Relaxed structures from a DFT study of interstitial F in amorphous In-Ga-Zn oxide (In:Ga:Zn = 4:2:3)

They can include metastable forms and reference structures, such as a clean host or a free molecule. Learned potentials proposed many of the starting structures, and made any amorphous part.

A periodic cell (FGa16In32O96Zn24, charge -1), relaxed in r2SCAN:
169
Lattice="12.9624 0 0 0 12.9624 0 0 0 12.9624" pbc="T T T"
Ga 0.845 9.06 0.019
In 1.148 5.628 0.306
O 2.383 10.057 0.283
Zn 4.622 4.245 0.53
Zn 1.565 11.834 0.64
Zn 2.671 1.645 0.663
O 9.557 12.302 0.65
Zn 5.021 11.754 0.779
O 12.659 12.002 0.775
Ga 9.617 1.123 1.006
In 6.322 1.698 1.005
O 9.717 5.115 0.952
O 12.909 4.081 1.192
O 7.618 7.57 1.181
O 12.478 9.06 1.245
O 3.138 12.716 1.193
In 9.76 7.334 1.312
O 4.072 7.391 1.287
Zn 5.926 6.703 1.413
In 7.478 9.638 1.383
In 11.024 10.767 1.363
O 11.269 1.701 1.479
O 6.259 3.657 1.516
Zn 3.51 9.236 1.744
O 1.088 1.797 1.766
O 5.281 10.085 1.857
Zn 11.227 4.758 1.999
O 9.561 9.404 2.052
O 5.589 0.102 2.189
O 8.218 1.268 2.237
O 1.192 6.386 2.181
O 3.703 4.42 2.384
In 12.662 0.282 2.557
O 11.271 6.729 2.599
Ga 0.385 3.195 2.969
In 3.126 6.474 2.95
In 0.089 7.985 2.999
Zn 7.327 12.631 3.029
O 2.25 8.744 3.147
O 6.009 5.987 3.226
O 7.557 10.755 3.237
O 11.164 11.928 3.166
In 3.462 12.726 3.21
Ga 6.281 4.178 3.257
O 11.803 4.094 3.731
Ga 3.45 3.266 3.804
O 1.384 12.219 3.797
O 7.88 3.766 4.022
O 12.88 1.703 4.137
Zn 8.596 1.944 4.054
Zn 9.1 9.67 4.058
In 5.726 10.132 4.099
O 1.716 3.785 4.153
O 3.454 1.459 4.365
Zn 11.133 5.987 4.394
O 12.781 9.598 4.36
Zn 1.795 10.243 4.37
O 3.878 11.094 4.402
O 4.989 8.22 4.505
O 5.16 3.414 4.564
Ga 6.426 7.08 4.62
O 7.827 8.231 4.707
F 10.41 8.31 4.745
O 7.305 0.558 4.822
O 2.89 6.29 4.989
O 12.887 6.714 4.987
In 11.683 11.298 5.069
Zn 11.513 2.636 5.168
In 1.268 0.614 5.502
In 5.635 1.624 5.565
O 9.69 2.249 5.595
In 1.192 5.19 5.602
O 9.655 10.907 5.639
O 9.851 5.633 5.741
O 6.346 10.957 5.942
Zn 8.004 11.96 5.948
In 8.158 4.316 5.964
In 3.494 8.021 5.99
O 6.886 6.085 6.142
In 12.806 8.378 6.243
O 1.804 9.255 6.224
O 12.324 12.956 6.162
In 8.941 7.473 6.381
Zn 4.174 11.396 6.384
O 12.531 3.797 6.541
O 2.337 12.136 6.847
O 4.827 0.3 6.909
O 1.927 1.91 7.002
O 6.926 2.695 6.965
O 12.317 10.311 7.006
Zn 10.947 4.692 7.21
O 10.874 7.878 7.183
O 4.318 9.585 7.186
O 1.859 4.773 7.541
O 4.343 6.769 7.54
In 8.985 1.871 7.619
O 8.359 9.25 7.583
Zn 6.379 9.858 7.559
In 10.332 9.953 7.636
O 9.199 3.973 7.738
Ga 0.892 3.199 7.797
Zn 3.184 0.738 7.921
Ga 6.304 6.442 7.947
In 1.248 10.727 7.907
O 7.995 12.888 7.853
Zn 11.817 12.907 8.016
O 0.294 7.687 8.304
O 8.222 6.571 8.415
Zn 6.006 12.802 8.431
O 10.757 1.485 8.527
O 5.764 4.787 8.723
In 3.571 5.183 8.68
O 6.183 8.158 8.729
Ga 6.423 3.067 8.776
O 10.527 11.625 8.782
Ga 11.5 7.305 8.888
O 11.03 5.492 8.991
In 4.144 8.566 9.045
O 5.764 11.034 9.117
O 0.255 12.187 9.238
O 5.591 1.543 9.329
Ga 8.87 12.09 9.29
O 0.348 2.621 9.421
Zn 8.987 5.026 9.383
O 2.256 9.675 9.484
In 8.257 8.427 9.588
O 10.403 8.717 9.621
O 8.045 2.681 9.675
O 3.158 0.331 9.803
O 3.313 3.511 9.837
O 3.131 6.855 10.025
Zn 11.417 2.232 10.094
In 1.17 7.803 10.206
In 1.222 0.888 10.324
O 8.277 10.654 10.302
Zn 11.986 5.15 10.667
O 12.174 7.143 10.75
O 9.038 0.101 10.867
In 4.66 1.024 11.125
In 6.217 10.28 11.06
Ga 8.082 1.644 11.171
Ga 2.251 3.849 11.225
O 8.533 5.172 11.247
O 4.368 9.083 11.177
In 3.016 10.806 11.171
O 0.78 4.944 11.318
O 7.167 8.352 11.315
In 12.35 11.706 11.284
O 12.19 0.894 11.375
Ga 11.13 8.739 11.389
O 12.946 9.561 11.375
O 11.153 3.591 11.56
O 1.487 12.123 11.649
O 4.73 11.859 11.821
O 6.605 1.037 12.035
O 1.633 2.255 12.008
Zn 7.47 6.622 12.037
O 10.651 10.6 11.995
Ga 8.946 11.499 12.013
In 3.91 7.041 12.076
O 1.694 7.534 12.332
O 9.935 7.808 12.335
Ga 9.527 4.156 12.392
O 3.061 4.962 12.555
O 5.658 5.925 12.572
O 8.925 2.379 12.681
O 7.292 10.967 12.799
O 4.367 2.203 12.924
In 12.59 2.358 12.91

A periodic cell (FGa16In32O96Zn24, charge -1), relaxed in HSE06:
169
Lattice="12.9624 0 0 0 12.9624 0 0 0 12.9624" pbc="T T T"
Ga 0.84 9.043 0.02
In 1.152 5.621 0.307
O 2.379 10.041 0.274
Zn 4.609 4.244 0.546
Zn 1.569 11.817 0.637
O 9.561 12.297 0.638
Zn 2.659 1.624 0.653
Zn 5.005 11.752 0.779
O 12.664 11.999 0.781
O 9.733 5.119 0.949
Ga 9.613 1.118 0.995
In 6.31 1.696 1.004
O 12.928 4.074 1.198
O 7.618 7.602 1.167
O 3.126 12.705 1.223
In 9.747 7.339 1.313
O 4.061 7.391 1.283
O 12.495 9.083 1.261
Zn 5.925 6.729 1.416
In 7.485 9.657 1.389
In 11.023 10.771 1.358
O 11.27 1.685 1.462
O 6.226 3.63 1.554
Zn 3.513 9.236 1.737
O 1.081 1.787 1.778
O 5.282 10.084 1.861
Zn 11.257 4.784 1.992
O 9.56 9.416 2.047
O 5.599 0.095 2.156
O 8.224 1.264 2.229
O 1.166 6.418 2.157
O 3.706 4.48 2.4
In 12.655 0.286 2.556
O 11.254 6.745 2.605
In 3.084 6.509 2.939
Ga 0.395 3.18 2.981
In 0.069 7.999 3.003
Zn 7.316 12.635 3.025
O 2.251 8.744 3.141
O 6.08 6.01 3.216
O 7.539 10.747 3.243
O 11.197 11.906 3.162
In 3.449 12.749 3.23
Ga 6.302 4.201 3.275
O 11.822 4.1 3.726
Ga 3.491 3.321 3.814
O 1.396 12.246 3.826
O 7.892 3.768 4.038
O 12.866 1.691 4.146
Zn 8.582 1.942 4.061
Zn 9.089 9.65 4.064
In 5.709 10.145 4.095
O 1.735 3.772 4.155
O 3.612 1.503 4.299
Zn 11.138 5.994 4.401
O 12.799 9.594 4.375
Zn 1.804 10.232 4.382
O 3.877 11.112 4.398
O 5.018 8.233 4.539
O 5.178 3.498 4.61
Ga 6.445 7.083 4.63
O 7.867 8.196 4.729
F 10.442 8.33 4.749
O 7.278 0.567 4.812
O 2.877 6.315 4.973
O 12.896 6.709 4.999
In 11.664 11.263 5.064
Zn 11.501 2.663 5.157
In 1.189 0.567 5.54
In 5.618 1.649 5.544
O 9.691 2.231 5.601
In 1.204 5.187 5.587
O 9.648 10.901 5.633
O 9.847 5.63 5.744
O 6.338 10.948 5.936
Zn 7.99 11.966 5.947
In 8.149 4.319 5.973
In 3.506 8.018 5.998
O 6.877 6.073 6.147
O 1.815 9.239 6.234
O 12.276 12.908 6.171
In 12.824 8.368 6.253
In 8.952 7.457 6.399
Zn 4.165 11.397 6.389
O 12.528 3.804 6.543
O 4.818 0.317 6.892
O 2.314 12.12 6.865
O 1.903 1.889 6.962
O 6.923 2.691 6.961
O 12.325 10.285 7.015
Zn 10.942 4.699 7.219
O 10.881 7.873 7.185
O 4.306 9.583 7.203
O 1.881 4.746 7.507
O 4.327 6.768 7.543
In 8.983 1.876 7.615
O 8.368 9.237 7.578
Zn 6.372 9.858 7.56
In 10.333 9.939 7.62
O 9.193 3.968 7.732
Ga 0.895 3.189 7.775
O 7.995 12.897 7.847
Zn 3.176 0.743 7.906
Ga 6.297 6.433 7.941
In 1.237 10.717 7.927
Zn 11.79 12.89 8.037
O 0.3 7.68 8.306
O 8.216 6.57 8.409
Zn 6.006 12.815 8.411
O 10.724 1.463 8.554
O 5.753 4.782 8.711
In 3.56 5.193 8.674
O 6.175 8.148 8.71
Ga 6.417 3.063 8.767
O 10.495 11.602 8.752
Ga 11.507 7.306 8.89
O 11.027 5.499 8.998
In 4.148 8.561 9.047
O 5.784 11.043 9.12
O 5.594 1.543 9.338
Ga 8.859 12.088 9.282
O 0.242 12.174 9.257
O 0.355 2.593 9.393
Zn 8.985 5.029 9.382
O 2.257 9.674 9.494
In 8.261 8.427 9.564
O 10.401 8.703 9.621
O 8.031 2.686 9.674
O 3.149 0.391 9.8
O 3.294 3.548 9.835
O 3.128 6.864 10.026
Zn 11.435 2.221 10.097
In 1.175 7.811 10.202
In 1.219 0.882 10.331
O 8.281 10.65 10.294
Zn 11.981 5.163 10.679
O 12.193 7.153 10.737
O 9.01 0.095 10.858
In 6.231 10.27 11.046
In 4.666 1.015 11.122
Ga 8.075 1.648 11.165
Ga 2.243 3.848 11.232
O 4.38 9.075 11.169
In 3.022 10.776 11.19
O 0.769 4.93 11.339
O 8.537 5.168 11.252
O 7.179 8.34 11.276
In 12.373 11.707 11.311
O 12.209 0.89 11.388
Ga 11.137 8.751 11.378
O 12.949 9.561 11.386
O 11.156 3.591 11.564
O 1.509 12.111 11.644
O 4.723 11.85 11.814
O 6.598 1.062 12.039
O 1.619 2.258 12.011
Zn 7.438 6.608 12.012
O 10.665 10.615 11.979
Ga 8.952 11.495 11.999
In 3.897 7.031 12.077
O 1.691 7.526 12.325
Ga 9.531 4.154 12.396
O 9.992 7.81 12.359
O 3.051 4.962 12.558
O 5.641 5.934 12.58
O 8.933 2.376 12.669
O 7.306 10.939 12.779
O 4.356 2.192 12.914
In 12.588 2.365 12.914
